Relaxed point defects in Cr5N6 (P63/mcm)

Each is one defect in a periodic cell, named by the atoms that it adds and removes. Nearby atoms may have rearranged, and its site needn't be the most stable one. Unless it was free, the lattice is the bulk crystal's, which may come from another functional.

One interstitial P atom (Cr40N48P, net moment 3.3 μB), relaxed in r2SCAN+U with the lattice free:
89
Lattice="-9.6477 0 0.0162 4.8238 -8.4272 -0.0081 -4.8407 0 9.9452" pbc="T T T"
N 3.104 -8.403 1.268
N -3.989 -6.952 1.291
N 0.864 -6.949 1.266
N -6.39 -5.664 1.291
N -1.553 -5.689 1.343
N -4.128 -4.205 1.341
N 0.711 -4.205 1.277
N -6.39 -2.746 1.291
N -1.553 -2.721 1.343
N -8.783 -1.462 1.282
N -3.989 -1.459 1.291
N -6.543 -0.007 1.284
Cr -0.755 -7.114 2.439
Cr -0.755 -1.297 2.439
Cr -3.264 -8.422 2.472
Cr 1.56 -8.415 2.464
Cr -5.607 -7.066 2.478
Cr -3.191 -5.578 2.477
Cr 1.638 -5.564 2.462
Cr -5.699 -4.205 2.467
Cr -0.823 -4.205 2.469
Cr -8.01 -2.846 2.479
Cr -3.191 -2.832 2.477
Cr -5.607 -1.344 2.478
N -6.553 -8.408 3.682
N -3.991 -6.968 3.666
N 0.832 -6.955 3.651
N -6.389 -5.667 3.664
N -8.919 -4.205 3.679
N -6.389 -2.743 3.664
N -8.816 -1.455 3.667
N -3.991 -1.442 3.666
N -6.553 -0.002 3.682
N -1.703 -5.448 3.883
N -3.896 -4.205 3.872
N -1.703 -2.963 3.883
Cr -2.425 -7.065 4.961
Cr -7.249 -6.997 4.969
Cr -4.922 -5.666 4.964
Cr 0.071 -5.666 4.958
P -2.425 -4.205 4.961
Cr -9.576 -2.744 4.975
Cr -4.922 -2.744 4.964
Cr -7.249 -1.413 4.969
Cr -2.425 -1.346 4.961
N -3.147 -5.448 6.039
N -3.147 -2.963 6.039
N -0.954 -4.205 6.05
N 1.703 -8.408 6.24
N -5.682 -6.955 6.271
N -0.859 -6.968 6.256
N -8.108 -5.667 6.274
N -5.579 -4.205 6.259
N -8.108 -2.743 6.274
N -5.682 -1.455 6.271
N -10.507 -1.442 6.272
N -7.945 -0.002 6.256
Cr -1.586 -8.422 7.45
Cr -1.659 -5.578 7.445
Cr -6.41 -8.415 7.458
Cr -8.891 -7.066 7.46
Cr -4.095 -7.114 7.483
Cr -6.488 -5.564 7.46
Cr -8.799 -4.205 7.472
Cr -4.027 -4.205 7.453
Cr -11.307 -2.832 7.462
Cr -6.488 -2.846 7.46
Cr -8.891 -1.344 7.46
Cr -4.095 -1.297 7.483
N -0.862 -6.952 8.631
N -8.108 -5.664 8.647
N -3.297 -5.689 8.579
N -10.369 -4.205 8.598
N -5.561 -4.205 8.645
N -8.108 -2.746 8.647
N -3.297 -2.721 8.579
N -10.509 -1.459 8.647
N -7.954 -8.403 8.654
N -5.714 -6.949 8.656
N -5.714 -1.462 8.656
N -7.954 -0.007 8.654
Cr -7.254 -6.989 9.944
Cr -2.437 -6.989 9.923
Cr -9.669 -5.626 9.942
Cr -4.845 -5.621 9.934
Cr -9.669 -2.784 9.942
Cr -4.845 -2.79 9.934
Cr -12.084 -1.422 9.939
Cr -7.254 -1.422 9.944
